Relaxed crystal structures

ScTi2Ga4 (I4/mmm), relaxed in PBE:
{"group": "I4/mmm", "cell": {"a": 6.625, "c": 5.453}, "sites": [["Sc", "2a", 0, 0, 0], ["Ti", "4d", 0, 0.5, 0.25], ["Ga", "8h", 0.2996, 0.2996, 0]]}

MgV2Ga4 (I4/mmm), relaxed in PBE:
{"group": "I4/mmm", "cell": {"a": 6.517, "c": 5.219}, "sites": [["Mg", "2a", 0, 0, 0], ["V", "4d", 0, 0.5, 0.25], ["Ga", "8h", 0.2944, 0.2944, 0]]}

Ti3VGa4 (P4/mmm), relaxed in PBE:
{"group": "P4/mmm", "cell": {"a": 5.551, "c": 3.97}, "sites": [["V", "1a", 0, 0, 0], ["Ti", "1c", 0.5, 0.5, 0], ["Ti", "2f", 0, 0.5, 0], ["Ga", "4k", 0.2453, 0.2453, 0.5]]}
